Relaxed surfaces of LiNaTlSb (P4/nmm)

Miller indices refer to the conventional cell with roughly a = 5.1 Å, c = 7.4 Å. A slab's termination, or an adsorbate's site, needn't be the most stable one. Unless it was free, the lattice is the bulk crystal's, which may come from another functional.

A (101) slab (6 Li, 6 Na, 6 Sb and 6 Tl atoms), relaxed in r2SCAN:
24
Lattice="5.1289 0 0 0 9.0178 0 0 0 27.2158" pbc="T T F"
Tl 3.847 2.587 7.493
Na 3.847 8.331 8.189
Li 1.282 4.09 8.82
Sb 3.847 5.273 9.137
Sb 1.282 1.183 9.496
Na 1.282 6.965 10.269
Li 3.847 2.73 10.513
Tl 3.847 8.883 11.413
Tl 1.282 3.758 11.714
Na 3.847 5.652 12.321
Li 1.282 0.906 12.681
Sb 3.847 2.374 13.476
Sb 1.282 7.177 13.74
Li 3.847 8.645 14.535
Na 1.282 3.898 14.895
Tl 3.847 5.793 15.502
Tl 1.282 0.668 15.803
Li 1.282 6.82 16.702
Na 3.847 2.586 16.946
Sb 3.847 8.368 17.72
Sb 1.282 4.278 18.079
Li 3.847 5.461 18.396
Na 1.282 1.22 19.026
Tl 1.282 6.964 19.723

A (201) slab (10 Li, 10 Na, 10 Sb and 10 Tl atoms), relaxed in r2SCAN:
40
Lattice="5.1289 0 0 0 15.6959 0 0 0 28.001" pbc="T T F"
Tl 3.847 4.074 7.538
Li 1.282 5.831 8.077
Sb 3.847 7.089 8.476
Na 1.282 9.027 8.761
Na 3.847 1.305 9.273
Sb 1.282 3.341 9.769
Tl 3.847 11.367 9.94
Li 3.847 4.903 10.466
Li 1.282 13.132 10.692
Tl 1.282 6.466 10.87
Sb 3.847 14.354 11.114
Na 3.847 8.372 11.378
Na 1.282 0.629 11.554
Sb 1.282 10.494 12.039
Tl 3.847 2.527 12.376
Li 1.282 4.085 12.67
Li 3.847 12.051 12.943
Sb 3.847 5.606 13.343
Tl 1.282 13.616 13.551
Na 1.282 7.532 13.86
Na 3.847 15.48 14.141
Tl 3.847 9.396 14.45
Sb 1.282 1.71 14.658
Li 1.282 10.962 15.058
Li 3.847 3.231 15.331
Tl 1.282 4.789 15.625
Sb 3.847 12.518 15.962
Na 3.847 6.687 16.447
Na 1.282 14.64 16.623
Sb 1.282 8.658 16.887
Tl 3.847 0.85 17.131
Li 3.847 9.88 17.309
Li 1.282 2.413 17.535
Tl 1.282 11.645 18.061
Sb 3.847 3.975 18.232
Na 1.282 6.011 18.728
Na 3.847 13.985 19.24
Sb 1.282 0.227 19.525
Li 3.847 1.485 19.924
Tl 1.282 3.242 20.463

A (100) slab (6 Li, 6 Na, 6 Sb and 6 Tl atoms), relaxed in r2SCAN:
24
Lattice="5.1289 0 0 0 7.4172 0 0 0 27.6423" pbc="T T F"
Na 1.282 3.706 7.118
Tl 3.847 1.368 7.418
Sb 3.847 5.654 7.548
Li 1.282 6.99 7.471
Sb 1.282 1.544 9.736
Tl 1.282 5.479 9.882
Na 3.847 3.52 9.979
Li 3.847 7.237 10.051
Li 1.282 7.362 12.215
Na 1.282 3.605 12.476
Sb 3.847 5.76 12.603
Tl 3.847 1.535 12.757
Tl 1.282 5.882 14.885
Sb 1.282 1.657 15.039
Na 3.847 3.812 15.166
Li 3.847 0.055 15.427
Li 1.282 0.18 17.592
Na 1.282 3.898 17.663
Tl 3.847 1.938 17.76
Sb 3.847 5.873 17.906
Sb 1.282 1.763 20.094
Li 3.847 0.427 20.171
Tl 1.282 6.05 20.225
Na 3.847 3.712 20.524

A (001) slab (8 Li, 8 Na, 8 Sb and 8 Tl atoms), relaxed in r2SCAN:
32
Lattice="7.2534 0 0 0 7.2534 0 0 0 29.6543" pbc="T T F"
Na 3.627 1.813 7.996
Na 3.627 5.44 7.996
Tl 1.221 0 9.075
Tl 6.032 3.627 9.075
Sb 5.515 0 9.616
Sb 1.739 3.627 9.616
Li 3.627 1.813 11.083
Li 3.627 5.44 11.083
Li 0 1.813 11.297
Li 0 5.44 11.297
Sb 1.888 0 12.658
Sb 5.366 3.627 12.658
Tl 5.265 0 12.818
Tl 1.989 3.627 12.818
Na 0 1.813 14.713
Na 0 5.44 14.713
Na 3.627 1.813 14.941
Na 3.627 5.44 14.941
Tl 1.638 0 16.837
Tl 5.615 3.627 16.837
Sb 5.515 0 16.997
Sb 1.739 3.627 16.997
Li 3.627 1.813 18.357
Li 3.627 5.44 18.357
Li 0 1.813 18.572
Li 0 5.44 18.572
Sb 1.888 0 20.038
Sb 5.365 3.627 20.038
Tl 4.848 0 20.58
Tl 2.405 3.627 20.58
Na 0 1.813 21.659
Na 0 5.44 21.659
